Relaxed point defects in Bi2Si3O9 (P63/m)

Each is one defect in a periodic cell, named by the atoms that it adds and removes. Nearby atoms may have rearranged, and its site needn't be the most stable one. Unless it was free, the lattice is the bulk crystal's, which may come from another functional.

One O vacancy (Bi12O53Si18, charge +2), loosely relaxed in r2SCAN:
83
Lattice="0 0 9.5099 10.2653 5.9267 0 0 11.8534 0" pbc="T T T"
Bi 3.372 9.881 0.205
Bi 6.835 15.766 0.2
Bi 0.022 3.91 0.266
O 9.437 15.598 0.682
O 2.492 3.438 1.03
O 6.006 6.333 1.035
O 6.076 9.422 1.013
O 5.179 13.862 1.024
O 8.58 7.795 1.078
O 1.718 8.028 1.075
O 2.607 12.264 1.055
O 9.433 12.677 1.207
Si 9.813 16.07 2.168
O 1.92 5.607 2.31
O 3.902 7.397 2.342
O 0.466 1.383 2.397
Si 2.871 4.261 2.373
O 4.425 4.783 2.404
Si 5.104 6.284 2.374
Si 9.101 7.097 2.441
Si 2.259 7.205 2.362
Si 6.028 10.102 2.404
O 1.068 10.657 2.401
O 5.541 11.6 2.41
Si 1.714 12.187 2.396
Si 5.7 13.236 2.405
O 7.293 13.57 2.466
O 8.825 5.47 2.559
Si 8.873 13.247 2.592
O 9.476 14.754 3.126
O 2.455 3.469 3.724
O 5.993 6.376 3.724
O 2.589 12.259 3.748
O 5.11 13.901 3.741
O 1.799 7.817 3.798
O 8.611 7.894 3.766
O 6.101 9.437 3.8
O 9.301 12.31 3.839
Bi 6.724 3.948 4.507
Bi 10.221 9.819 4.502
Bi 3.361 9.872 4.557
Bi 3.359 1.973 5.024
Bi 6.895 7.783 5.084
Bi 0.173 7.65 5.182
O 7.755 14.332 5.735
O 0.887 2.485 5.809
O 5.034 3.925 5.774
O 0.823 5.517 5.795
O 7.662 5.496 5.754
O 4.303 8.38 5.799
O 1.607 9.834 5.76
O 8.531 9.777 5.829
O 4.227 11.388 5.805
Si 0.481 1.659 7.138
Si 4.563 4.642 7.144
Si 8.54 5.546 7.112
O 4.889 6.24 7.143
O 2.364 7.058 7.141
O 9.196 7.063 7.122
Si 3.93 7.58 7.147
O 6.379 10.395 7.139
Si 1.131 10.593 7.108
Si 8.015 10.561 7.149
Si 5.153 11.474 7.129
O 1.458 12.187 7.11
O 8.357 12.168 7.074
O 5.824 12.979 7.082
Si 7.373 13.501 7.073
O 9.765 16.328 7.127
O 2.925 4.456 7.151
Si 1.718 5.538 7.169
O 7.615 5.506 8.438
O 1.669 9.837 8.431
O 7.769 14.303 8.423
O 0.869 2.431 8.503
O 5.082 3.879 8.462
O 0.815 5.469 8.501
O 4.315 8.371 8.498
O 8.522 9.852 8.514
O 4.265 11.426 8.483
Bi 6.904 7.771 9.235
Bi 0.037 7.957 9.173
Bi 3.428 13.8 9.261

One O vacancy (Bi12O53Si18, charge +1, atomic moments summing to 0.5 μB), loosely relaxed in r2SCAN:
83
Lattice="0 0 9.5099 10.2653 5.9267 0 0 11.8534 0" pbc="T T T"
Bi 6.84 15.786 0.199
Bi 0.006 3.905 0.268
Bi 3.45 9.887 0.259
O 9.441 15.619 0.684
O 2.485 3.423 1.033
O 6.004 6.318 1.032
O 5.17 13.842 1.037
O 8.579 7.799 1.07
O 1.715 8.031 1.081
O 5.944 9.378 1.051
O 2.584 12.26 1.054
O 9.44 12.703 1.202
Si 9.801 16.078 2.177
O 1.903 5.593 2.296
O 3.884 7.365 2.323
O 0.456 1.387 2.406
Si 2.864 4.252 2.369
O 4.417 4.77 2.394
Si 5.097 6.273 2.368
Si 9.087 7.113 2.441
Si 2.249 7.19 2.356
Si 6.388 10.165 2.405
O 1.056 10.661 2.418
O 5.495 11.556 2.414
Si 1.703 12.188 2.4
Si 5.687 13.171 2.412
O 7.281 13.551 2.481
O 8.815 5.482 2.563
Si 8.86 13.233 2.595
O 9.46 14.758 3.124
O 2.451 3.47 3.725
O 5.974 6.357 3.725
O 2.583 12.266 3.746
O 5.097 13.885 3.737
O 1.808 7.803 3.794
O 8.593 7.914 3.757
O 5.944 9.391 3.767
O 9.327 12.321 3.846
Bi 6.73 3.957 4.501
Bi 10.195 9.827 4.49
Bi 3.449 9.884 4.509
Bi 3.367 1.97 5.018
Bi 6.816 7.869 5.033
Bi 0.196 7.677 5.171
O 7.687 5.462 5.741
O 7.754 14.329 5.736
O 0.869 2.489 5.804
O 5.034 3.923 5.776
O 0.815 5.523 5.796
O 4.31 8.377 5.806
O 1.66 9.836 5.759
O 8.517 9.794 5.822
O 4.244 11.397 5.805
Si 0.481 1.652 7.133
O 2.916 4.455 7.148
Si 4.556 4.638 7.145
Si 8.553 5.53 7.103
O 4.875 6.234 7.145
O 9.206 7.046 7.12
O 2.36 7.058 7.144
O 6.378 10.397 7.142
Si 1.172 10.585 7.109
Si 8.014 10.569 7.148
Si 5.158 11.483 7.134
O 1.476 12.192 7.108
O 8.356 12.172 7.08
O 5.829 12.987 7.094
Si 7.379 13.508 7.078
O 9.799 16.323 7.127
Si 1.708 5.537 7.168
Si 3.926 7.579 7.151
O 7.615 5.474 8.416
O 1.712 9.844 8.442
O 7.773 14.308 8.426
O 0.859 2.438 8.496
O 5.073 3.876 8.465
O 0.81 5.466 8.503
O 4.319 8.363 8.502
O 8.515 9.861 8.514
O 4.282 11.43 8.493
Bi 0.054 7.988 9.173
Bi 6.839 7.865 9.282
Bi 3.439 13.783 9.272

One Si vacancy (Bi12O54Si17, charge -4), loosely relaxed in r2SCAN:
83
Lattice="0 0 9.5099 10.2653 5.9267 0 0 11.8534 0" pbc="T T T"
Bi 0.012 3.85 0.338
Bi 6.843 15.791 0.257
Bi 3.147 10.205 0.486
O 2.508 12.21 0.795
O 2.533 3.43 0.99
O 5.972 6.314 1.033
O 1.733 7.77 1.006
O 8.482 7.899 1.003
O 5.951 9.42 1.037
O 9.375 12.353 1.036
O 5.138 13.849 1.016
O 9.466 15.41 1.044
O 0.281 2.461 2.374
Si 2.877 4.161 2.377
O 4.433 4.713 2.377
O 1.9 5.495 2.375
O 9.45 5.815 2.376
Si 5.082 6.226 2.378
Si 2.224 7.102 2.377
O 3.857 7.286 2.379
Si 9.239 7.439 2.378
O 1.445 10.185 2.382
Si 6.325 10.205 2.374
O 7.859 10.762 2.375
O 5.336 11.533 2.378
Si 8.507 12.274 2.379
Si 5.622 13.146 2.378
O 7.267 13.338 2.379
Si 10.111 16.159 2.378
O 5.972 6.311 3.723
O 1.729 7.767 3.748
O 5.954 9.408 3.703
O 9.369 12.349 3.726
O 5.135 13.849 3.737
O 9.46 15.406 3.708
O 2.533 3.431 3.765
O 8.49 7.895 3.759
O 2.49 12.22 3.965
Bi 3.132 10.217 4.249
Bi 0.011 3.85 4.418
Bi 6.845 15.791 4.497
Bi 0.027 7.906 4.994
Bi 6.692 7.938 5.038
Bi 3.353 13.703 5.07
O 0.872 2.417 5.793
O 5.169 3.965 5.796
O 7.679 5.438 5.784
O 0.876 5.488 5.782
O 4.378 8.405 5.762
O 1.623 9.838 5.773
O 8.499 9.807 5.784
O 4.282 11.423 5.778
O 7.745 14.294 5.789
Si 0.48 1.628 7.135
O 3 4.519 7.131
Si 4.634 4.689 7.132
Si 8.543 5.521 7.132
Si 1.753 5.595 7.131
O 4.961 6.281 7.134
O 9.208 7.023 7.134
O 2.441 7.097 7.13
Si 4 7.658 7.131
O 6.382 10.39 7.129
Si 8.024 10.536 7.132
Si 1.138 10.553 7.129
Si 5.141 11.449 7.125
O 1.457 12.152 7.132
O 8.345 12.152 7.134
O 5.839 12.958 7.134
Si 7.374 13.48 7.134
O 9.768 16.298 7.13
O 0.871 2.41 8.481
O 5.168 3.962 8.467
O 7.677 5.435 8.478
O 0.875 5.487 8.479
O 4.373 8.405 8.501
O 1.624 9.834 8.483
O 8.496 9.804 8.48
O 4.272 11.414 8.465
O 7.745 14.292 8.481
Bi 6.694 7.938 9.225
Bi 3.353 13.701 9.198
Bi 0.029 7.908 9.272

One Si vacancy (Bi12O54Si17, charge -3, atomic moments summing to 0.8 μB), loosely relaxed in r2SCAN:
83
Lattice="0 0 9.5099 10.2653 5.9267 0 0 11.8534 0" pbc="T T T"
Bi -0.001 3.862 0.34
Bi 6.88 15.805 0.29
Bi 3.265 9.888 0.365
O 2.601 12.139 0.694
O 2.554 3.442 1.01
O 5.991 6.321 1.038
O 1.765 7.787 0.961
O 8.489 7.914 1.011
O 5.919 9.415 1.019
O 9.393 12.353 1.037
O 9.449 15.411 1.024
O 5.133 13.879 1.051
O 1.449 10.246 2.321
O 7.854 10.751 2.344
O 0.313 2.42 2.357
Si 2.889 4.192 2.402
O 4.44 4.734 2.387
O 1.905 5.514 2.363
O 9.41 5.803 2.364
Si 5.095 6.244 2.38
Si 2.23 7.117 2.354
O 3.865 7.308 2.351
Si 9.251 7.43 2.388
Si 6.314 10.208 2.359
O 5.339 11.542 2.381
Si 8.509 12.263 2.372
Si 5.635 13.149 2.399
O 7.276 13.338 2.365
Si 10.115 16.169 2.353
O 5.972 6.332 3.73
O 1.721 7.799 3.707
O 5.941 9.408 3.689
O 9.366 12.333 3.724
O 9.479 15.401 3.683
O 2.54 3.462 3.784
O 8.498 7.904 3.76
O 5.165 13.864 3.762
O 2.559 12.253 3.857
Bi 3.138 10.246 4.235
Bi 10.257 9.771 4.441
Bi 6.844 15.803 4.512
Bi 0.018 7.913 4.968
Bi 6.703 7.954 5.023
Bi 3.354 13.706 5.044
O 1.607 9.865 5.735
O 0.875 2.421 5.815
O 5.175 3.976 5.83
O 0.862 5.454 5.776
O 7.692 5.457 5.796
O 4.355 8.409 5.766
O 8.461 9.81 5.794
O 4.235 11.415 5.824
O 7.716 14.289 5.805
Si 8.557 5.533 7.143
Si 1.731 5.569 7.127
O 2.407 7.076 7.11
Si 3.955 7.643 7.107
Si 1.146 10.549 7.116
Si 7.989 10.533 7.148
O 1.471 12.146 7.145
Si 0.504 1.627 7.161
O 2.99 4.501 7.151
Si 4.623 4.692 7.159
O 4.935 6.288 7.178
O 9.225 7.034 7.175
O 6.345 10.389 7.174
Si 5.104 11.45 7.167
O 8.309 12.145 7.155
O 5.801 12.961 7.189
Si 7.346 13.477 7.151
O 9.773 16.3 7.15
O 1.646 9.781 8.441
O 0.907 2.411 8.509
O 5.136 3.945 8.507
O 7.67 5.449 8.484
O 0.855 5.465 8.475
O 4.279 8.411 8.498
O 8.483 9.786 8.487
O 4.235 11.382 8.524
O 7.736 14.297 8.492
Bi 3.432 2.006 9.209
Bi 6.773 7.921 9.253
Bi 10.26 13.836 9.252

One Bi vacancy (Bi11O54Si18, charge -3), relaxed in r2SCAN:
83
Lattice="0 0 9.5099 10.2653 5.9267 0 0 11.8534 0" pbc="T T T"
Bi 3.421 9.878 0.187
Bi 6.843 3.952 0.284
O 5.984 6.323 1.039
O 1.798 7.926 0.994
O 5.924 9.446 0.994
O 2.547 12.265 0.998
O 5.22 13.878 1.039
O 9.326 15.367 1.037
O 2.616 3.399 1.169
O 8.473 7.896 1.177
O 9.445 12.419 1.176
O 0.455 1.426 2.41
O 1.962 5.61 2.412
Si 5.147 6.302 2.395
Si 2.273 7.198 2.352
O 3.912 7.392 2.404
Si 6.318 10.224 2.352
O 1.023 10.699 2.404
O 7.85 10.747 2.409
O 5.331 11.547 2.403
Si 1.674 12.215 2.354
Si 5.658 13.161 2.394
Si 9.726 16.101 2.394
Si 2.912 4.273 2.451
O 4.458 4.809 2.53
O 8.779 5.591 2.53
Si 9.088 7.198 2.454
Si 8.532 12.238 2.451
O 7.295 13.311 2.524
O 6.041 6.413 3.744
O 1.73 7.939 3.684
O 5.948 9.385 3.685
O 2.584 12.311 3.688
O 5.115 13.879 3.743
O 9.375 15.268 3.741
O 2.493 3.518 3.822
O 8.647 7.935 3.828
O 9.389 12.252 3.827
Bi 3.421 9.88 4.394
Bi -0.001 3.952 4.505
Bi 6.843 3.952 4.53
Bi 3.377 1.966 5.03
Bi 0.032 7.867 5.03
Bi 6.857 7.949 5.033
O 4.379 8.446 5.7
O 1.701 9.765 5.7
O 4.186 11.425 5.699
O 0.906 2.466 5.8
O 5.083 3.935 5.799
O 0.837 5.481 5.796
O 7.708 5.483 5.8
O 8.524 9.84 5.797
O 7.736 14.292 5.802
O 2.436 7.126 6.916
O 6.297 10.401 6.92
O 1.53 12.107 6.916
O 4.941 6.302 7.043
Si 3.969 7.63 7.034
Si 1.2 10.528 7.034
Si 5.094 11.477 7.035
O 5.758 12.983 7.045
O 9.829 16.276 7.043
Si 4.589 4.705 7.136
Si 8.623 5.527 7.135
Si 7.317 13.477 7.137
Si 0.613 1.621 7.158
O 2.951 4.562 7.172
Si 1.711 5.648 7.157
O 9.318 7.017 7.17
Si 7.94 10.513 7.158
O 8.26 12.13 7.171
O 4.306 8.418 8.391
O 1.714 9.841 8.391
O 4.24 11.375 8.39
O 1.14 2.283 8.491
O 5.113 4.009 8.48
O 7.759 5.421 8.48
O 0.871 5.77 8.488
O 8.252 9.724 8.489
O 7.658 14.276 8.483
Bi 3.244 2.056 9.234
Bi 0.021 7.707 9.234
Bi 7.001 8.019 9.234

One interstitial O atom (Bi12O55Si18, charge -2), loosely relaxed in r2SCAN:
85
Lattice="0 0 9.5099 10.2653 5.9267 0 0 11.8534 0" pbc="T T T"
Bi 3.514 13.803 0.12
Bi 0.019 3.953 0.261
Bi 3.404 9.9 0.252
Bi 6.831 15.728 0.26
O 5.627 13.792 0.776
O 2.372 3.651 0.99
O 5.948 6.419 1.037
O 8.589 7.894 1.036
O 1.714 8.002 1.024
O 5.962 9.429 1.033
O 2.437 12.044 0.978
O 9.452 12.304 1.036
O 9.283 15.268 1.02
O 0.462 1.343 2.378
Si 2.814 4.346 2.379
O 4.378 4.848 2.378
O 8.72 5.553 2.377
O 1.872 5.703 2.377
Si 5.065 6.35 2.378
Si 9.082 7.151 2.378
Si 2.209 7.282 2.377
O 3.849 7.447 2.379
Si 6.331 10.258 2.376
O 0.936 10.57 2.378
O 7.896 10.738 2.375
O 5.369 11.582 2.377
Si 1.637 12.05 2.378
Si 8.533 12.263 2.378
Si 5.603 13.248 2.378
O 7.35 13.337 2.375
O 3.911 13.785 2.38
Si 9.653 16.049 2.377
O 5.948 6.418 3.72
O 8.591 7.892 3.722
O 1.711 8.001 3.731
O 5.964 9.427 3.718
O 9.446 12.302 3.723
O 9.281 15.265 3.732
O 2.37 3.651 3.766
O 2.434 12.044 3.78
O 5.63 13.788 3.981
Bi 0.019 3.952 4.495
Bi 3.404 9.9 4.501
Bi 6.832 15.729 4.492
Bi 3.515 13.803 4.634
Bi 6.834 7.907 4.994
Bi 10.241 13.81 5.023
O 0.871 2.481 5.788
O 5.095 3.919 5.782
O 0.822 5.501 5.791
O 7.678 5.497 5.782
O 4.329 8.374 5.79
O 1.668 9.834 5.797
O 8.503 9.842 5.785
O 4.261 11.403 5.784
O 7.805 14.33 5.816
Si 0.522 1.673 7.133
O 2.942 4.482 7.131
Si 4.581 4.627 7.131
Si 1.722 5.553 7.132
Si 8.555 5.571 7.131
O 4.902 6.236 7.132
O 2.389 7.062 7.133
O 9.233 7.073 7.133
Si 3.947 7.571 7.133
O 6.365 10.41 7.131
Si 1.162 10.59 7.132
Si 8.003 10.567 7.132
Si 5.139 11.498 7.13
O 1.475 12.185 7.133
O 8.343 12.17 7.131
O 5.834 12.989 7.129
Si 7.375 13.505 7.132
O 9.789 16.341 7.131
O 0.87 2.48 8.479
O 5.096 3.916 8.478
O 0.821 5.499 8.472
O 7.675 5.495 8.477
O 4.33 8.372 8.476
O 1.667 9.833 8.467
O 8.503 9.843 8.48
O 4.259 11.402 8.475
O 7.804 14.326 8.451
Bi 10.243 13.811 9.241
Bi 6.834 7.907 9.27

One interstitial O atom (Bi12O55Si18, charge -1, atomic moments summing to 0.9 μB), loosely relaxed in r2SCAN:
85
Lattice="0 0 9.5099 10.2653 5.9267 0 0 11.8534 0" pbc="T T T"
Bi 0.005 3.951 0.278
Bi 3.391 9.889 0.255
Bi 6.856 15.795 0.252
O 5.738 13.651 0.677
O 2.343 3.626 0.945
O 2.38 12.156 0.93
O 5.979 6.409 1.03
O 8.58 7.91 1.035
O 5.937 9.425 1.028
O 9.363 15.325 1.046
O 1.711 7.923 1.051
O 9.387 12.326 1.069
O 4.126 13.937 1.931
O 4.415 4.814 2.328
O 0.449 1.421 2.409
Si 2.867 4.271 2.355
O 8.748 5.581 2.4
Si 5.082 6.323 2.364
Si 2.221 7.213 2.407
Si 9.073 7.182 2.386
O 3.858 7.404 2.382
Si 6.297 10.238 2.381
O 7.85 10.741 2.402
O 5.323 11.559 2.375
Si 1.663 12.174 2.381
Si 8.503 12.257 2.427
Si 5.605 13.195 2.358
Si 9.713 16.098 2.417
O 1.907 5.621 2.471
O 0.994 10.675 2.494
O 7.305 13.336 2.513
O 2.513 3.445 3.699
O 5.957 6.378 3.718
O 8.561 7.928 3.722
O 1.726 7.97 3.744
O 5.911 9.407 3.717
O 2.619 12.277 3.677
O 9.309 15.279 3.744
O 9.443 12.277 3.751
O 5.39 13.778 3.937
Bi 0.002 3.95 4.496
Bi 3.407 9.892 4.49
Bi 6.825 15.724 4.507
Bi 6.813 7.887 4.986
Bi 3.492 13.816 4.974
Bi 10.252 13.815 5.031
O 0.881 2.484 5.809
O 5.086 3.905 5.82
O 0.85 5.479 5.783
O 7.667 5.475 5.771
O 4.301 8.386 5.786
O 1.662 9.863 5.778
O 8.509 9.858 5.768
O 4.249 11.408 5.793
O 7.77 14.303 5.803
Si 0.506 1.664 7.143
Si 1.715 5.548 7.145
Si 8.552 5.558 7.114
O 4.897 6.255 7.129
O 2.374 7.059 7.141
O 9.222 7.066 7.118
Si 3.924 7.584 7.134
O 6.363 10.394 7.123
Si 1.154 10.584 7.13
Si 8.004 10.565 7.126
Si 5.141 11.481 7.138
O 1.476 12.184 7.139
O 8.333 12.17 7.147
O 5.818 12.983 7.134
Si 7.366 13.503 7.145
O 9.784 16.332 7.125
O 2.943 4.475 7.165
Si 4.583 4.649 7.162
O 0.881 2.453 8.5
O 5.093 3.942 8.515
O 0.797 5.486 8.472
O 7.67 5.496 8.461
O 4.311 8.387 8.477
O 1.664 9.823 8.461
O 8.505 9.817 8.46
O 4.247 11.39 8.474
O 7.789 14.339 8.458
Bi 6.839 7.922 9.263
Bi 10.236 13.818 9.275
Bi 3.408 13.811 9.41

One interstitial Si atom (Bi12O54Si19, charge +4), loosely relaxed in r2SCAN:
85
Lattice="0 0 9.5099 10.2653 5.9267 0 0 11.8534 0" pbc="T T T"
Bi 0.168 3.966 0.302
Bi 3.276 9.983 0.262
Bi 6.456 15.19 0.368
Si 7.972 5.929 0.655
O 2.501 3.416 0.932
O 1.814 7.923 0.934
O 2.485 12.249 0.934
O 5.919 9.443 0.983
O 9.506 12.327 1.025
O 5.034 13.661 1.009
O 6.384 6.137 1.081
O 8.697 7.282 1.183
O 8.769 16.468 1.227
O 4.053 7.262 2.098
O 4.56 4.687 2.184
O 2.027 5.562 2.218
Si 2.399 7.152 2.248
O 7.271 13.273 2.21
Si 2.977 4.217 2.269
Si 5.246 6.178 2.307
O 7.88 10.719 2.263
O 0.979 10.778 2.333
Si 8.543 12.227 2.323
Si 6.35 10.181 2.368
Si 1.745 12.249 2.377
Si 5.638 13.037 2.414
O 0.62 1.595 2.503
O 5.321 11.456 2.462
Si 9.684 16.366 2.625
Si 9.297 7.28 2.746
O 9.078 5.813 3.418
O 9.38 15.009 3.363
O 2.625 3.468 3.643
O 1.932 7.859 3.623
O 2.725 12.256 3.645
O 6.063 6.319 3.681
O 8.59 8.35 3.667
O 5.941 9.309 3.653
O 9.385 12.249 3.704
O 5.228 13.88 3.714
Bi 0.019 4.06 4.481
Bi 3.492 9.873 4.475
Bi 6.819 15.763 4.587
Bi 0.121 7.864 4.856
Bi 3.435 1.999 4.958
Bi 6.817 7.894 4.965
O 0.984 2.522 5.723
O 4.419 8.286 5.73
O 1.708 9.873 5.728
O 5.043 3.904 5.769
O 0.831 5.598 5.8
O 8.594 9.886 5.842
O 4.397 11.315 5.78
O 7.826 14.308 5.808
O 7.494 5.453 5.979
Si 0.547 1.7 7.031
O 9.257 7.136 6.97
O 2.917 4.478 7.121
Si 4.56 4.615 7.135
Si 1.766 5.607 7.097
Si 8.614 5.635 7.097
Si 3.983 7.563 7.103
Si 1.18 10.607 7.064
O 1.52 12.217 7.115
O 5.906 12.934 7.136
Si 7.437 13.497 7.137
O 9.803 16.389 7.072
O 2.413 7.12 7.184
Si 8.146 10.617 7.182
Si 5.188 11.465 7.159
O 8.456 12.201 7.209
O 4.905 6.21 7.264
O 6.463 10.362 7.332
O 0.905 2.486 8.422
O 4.983 3.751 8.434
O 4.391 8.512 8.38
O 1.65 9.847 8.422
O 0.877 5.559 8.494
O 4.253 11.426 8.474
O 7.77 14.284 8.516
O 7.878 5.698 8.579
O 8.571 9.845 8.559
Bi 6.598 8.505 8.821
Bi 3.242 1.872 9.076
Bi 0.183 7.655 9.105

One interstitial Si atom (Bi12O54Si19, charge +3, atomic moments summing to 0.7 μB), loosely relaxed in r2SCAN:
85
Lattice="0 0 9.5099 10.2653 5.9267 0 0 11.8534 0" pbc="T T T"
Bi 3.409 9.955 0.222
Bi 0.097 3.983 0.277
Bi 6.467 15.196 0.384
Si 7.985 5.921 0.704
O 5.893 9.627 0.779
O 2.461 3.424 0.946
O 1.839 7.908 0.948
O 2.487 12.269 0.941
O 9.504 12.333 1.015
O 5.025 13.659 1.018
O 6.427 6.009 1.218
O 8.771 7.225 1.248
O 8.795 16.442 1.245
O 4.069 7.227 2.114
O 4.53 4.651 2.212
Si 6.325 10.168 2.245
O 7.873 10.702 2.22
O 7.266 13.262 2.207
Si 2.944 4.204 2.288
O 2.015 5.561 2.26
Si 2.416 7.144 2.267
O 1.001 10.765 2.348
Si 8.533 12.21 2.308
Si 5.239 6.127 2.376
Si 1.766 12.234 2.383
Si 5.633 13.033 2.421
O 5.321 11.456 2.49
O 0.654 1.574 2.582
Si 9.708 16.34 2.634
Si 9.335 7.24 2.812
O 9.408 14.97 3.348
O 9.106 5.766 3.471
O 5.936 9.218 3.49
O 1.944 7.861 3.636
O 2.756 12.234 3.647
O 2.606 3.446 3.658
O 8.63 8.321 3.715
O 9.37 12.23 3.694
O 5.23 13.881 3.721
O 5.987 6.269 3.789
Bi 0.004 4.034 4.465
Bi 3.475 9.919 4.454
Bi 6.818 3.954 4.595
Bi 0.118 7.835 4.855
Bi 6.779 7.952 4.996
Bi 3.447 13.84 4.974
O 0.954 2.509 5.732
O 4.407 8.344 5.734
O 1.696 9.906 5.709
O 4.366 11.414 5.739
O 5.045 3.888 5.784
O 0.815 5.578 5.799
O 8.572 9.917 5.802
O 7.856 14.342 5.802
O 7.484 5.449 6.025
Si 0.532 1.696 7.048
O 9.246 7.122 7.02
O 2.91 4.475 7.118
Si 4.554 4.618 7.138
Si 1.758 5.606 7.086
Si 8.61 5.617 7.136
O 2.407 7.117 7.138
Si 3.979 7.579 7.091
Si 1.19 10.603 7.077
Si 8.095 10.652 7.137
Si 5.187 11.559 7.112
O 1.51 12.219 7.133
O 5.884 13.048 7.118
Si 7.447 13.536 7.129
O 9.81 16.384 7.101
O 4.89 6.213 7.216
O 6.446 10.514 7.203
O 8.46 12.235 7.19
O 0.885 2.496 8.429
O 4.363 8.448 8.412
O 1.694 9.825 8.405
O 4.227 11.476 8.413
O 4.981 3.798 8.463
O 0.884 5.576 8.495
O 8.549 9.859 8.499
O 7.785 14.316 8.51
O 7.878 5.658 8.624
Bi 6.686 8.352 8.724
Bi 3.219 1.885 9.094
Bi 0.217 7.686 9.117

One interstitial Bi atom (Bi13O54Si18, charge +5), loosely relaxed in r2SCAN:
85
Lattice="0 0 9.5099 10.2653 5.9267 0 0 11.8534 0" pbc="T T T"
Bi 6.882 4.015 0.234
Bi 3.484 9.801 0.21
Bi 10.049 10.003 0.31
O 6.03 6.426 1.011
O 8.528 7.949 1.029
O 1.727 8.054 1.023
O 5.974 9.356 1.014
O 9.481 12.232 1.001
O 2.423 12.515 1.032
O 9.21 15.242 1.012
O 2.66 3.511 1.052
O 5.168 13.813 1.26
Si 2.918 4.588 2.329
O 4.468 4.941 2.342
O 0.908 10.574 2.277
Si 1.413 12.072 2.314
Si 9.587 16.05 2.349
O 0.329 1.382 2.405
O 8.656 5.558 2.371
O 1.862 5.761 2.357
Si 5.174 6.447 2.371
Si 8.938 7.186 2.385
Si 2.254 7.368 2.371
O 3.897 7.491 2.376
Si 6.418 10.083 2.376
O 7.966 10.662 2.381
O 5.485 11.464 2.373
Si 8.694 12.142 2.408
Bi 3.426 13.799 2.384
Si 5.975 12.974 2.456
O 7.517 13.299 2.477
O 2.685 3.482 3.561
O 2.524 12.321 3.554
O 6.028 6.422 3.734
O 8.528 7.932 3.747
O 1.766 8.051 3.75
O 5.964 9.357 3.736
O 9.585 12.239 3.733
O 9.272 15.307 3.747
O 5.14 13.658 3.756
Bi 6.997 4.076 4.481
Bi 3.401 9.721 4.493
Bi 10.219 9.826 4.545
Bi 6.837 7.921 5.078
Bi 10.263 13.819 5.054
Bi 3.928 13.645 5.578
O 7.729 14.321 5.733
O 0.97 2.442 5.774
O 5.098 3.784 5.84
O 0.837 5.42 5.813
O 7.725 5.514 5.792
O 4.31 8.354 5.803
O 8.507 9.828 5.793
O 1.686 9.873 5.78
O 4.258 11.423 5.772
O 5.732 13.002 6.988
Si 0.513 1.652 7.089
Si 8.608 5.56 7.149
O 4.909 6.196 7.092
O 2.394 6.983 7.147
Si 3.926 7.526 7.136
O 6.361 10.369 7.115
Si 1.207 10.583 7.148
Si 7.993 10.599 7.111
O 8.27 12.2 7.107
Si 7.337 13.548 7.087
O 2.93 4.359 7.238
Si 4.598 4.621 7.151
Si 1.685 5.503 7.17
O 9.243 7.082 7.159
Si 5.139 11.409 7.157
O 1.54 12.207 7.194
O 9.831 16.343 7.153
O 0.918 2.533 8.439
O 5.01 3.852 8.517
O 0.835 5.464 8.536
O 7.668 5.49 8.461
O 4.342 8.321 8.48
O 1.697 9.818 8.483
O 8.466 9.882 8.481
O 4.235 11.422 8.469
O 7.648 14.322 8.453
Bi 3.06 2.347 8.726
Bi 0.022 7.931 9.209
Bi 6.844 7.899 9.185

One interstitial Bi atom (Bi13O54Si18, charge +3), loosely relaxed in r2SCAN:
85
Lattice="0 0 9.5099 10.2653 5.9267 0 0 11.8534 0" pbc="T T T"
Bi 10.094 5.899 -0.001
Bi 0.018 4 0.262
Bi 3.426 9.865 0.27
Bi 6.744 15.74 0.293
O 2.492 3.466 0.968
O 6.01 6.366 0.957
O 8.717 7.647 0.961
O 1.748 7.959 0.968
O 2.332 12.32 0.979
O 9.542 15.577 0.968
O 5.932 9.363 1.068
O 9.473 12.325 1.071
O 5.141 13.908 1.056
Si 2.907 4.274 2.319
O 4.46 4.794 2.292
O 1.923 5.597 2.305
Si 5.111 6.311 2.314
Si 2.247 7.201 2.321
O 3.884 7.392 2.303
O 7.873 10.722 2.335
O 5.345 11.545 2.331
O 7.321 13.325 2.329
Si 6.322 10.218 2.388
Si 8.535 12.231 2.39
Si 5.682 13.14 2.385
O 0.449 1.449 2.54
O 8.821 5.584 2.531
Si 9.07 7.209 2.512
O 1.053 10.752 2.549
Si 1.725 12.268 2.497
Si 9.791 16.09 2.515
O 2.548 3.46 3.663
O 6.004 6.405 3.653
O 1.72 7.922 3.662
O 8.47 8.071 3.689
O 2.747 12.345 3.704
O 9.324 15.152 3.693
O 5.912 9.468 3.758
O 9.383 12.249 3.765
O 5.236 13.87 3.755
Bi 3.533 9.896 4.474
Bi 10.208 9.98 4.495
Bi 6.784 15.699 4.482
Bi 3.468 2.078 5.02
Bi 0.07 7.806 5.03
Bi 6.721 7.904 5.006
O 5.026 3.934 5.736
O 0.882 5.546 5.747
O 4.36 8.334 5.747
O 0.952 2.628 5.811
O 7.51 5.44 5.813
O 1.808 9.727 5.805
O 8.545 9.861 5.845
O 4.274 11.383 5.832
O 7.718 14.334 5.851
O 9.842 16.338 6.949
Si 0.514 1.689 7.006
Si 8.567 5.513 6.98
O 9.244 7.024 6.972
Si 1.227 10.584 7.001
O 1.484 12.202 6.96
Si 4.585 4.659 7.11
Si 1.736 5.567 7.117
Si 3.948 7.584 7.118
O 2.948 4.478 7.172
O 4.926 6.256 7.17
O 2.396 7.078 7.173
O 6.379 10.39 7.206
Si 8.019 10.582 7.187
Si 5.152 11.475 7.18
O 8.341 12.187 7.206
O 5.806 12.988 7.202
Si 7.355 13.509 7.188
O 5.136 3.89 8.425
O 0.8 5.478 8.441
O 4.341 8.434 8.446
O 0.742 2.232 8.537
O 8.009 5.438 8.537
O 8.511 9.822 8.54
O 1.554 10.083 8.527
O 4.239 11.423 8.526
O 7.757 14.314 8.547
Bi 0.004 7.839 9.224
Bi 6.754 7.96 9.227
Bi 3.434 13.823 9.242
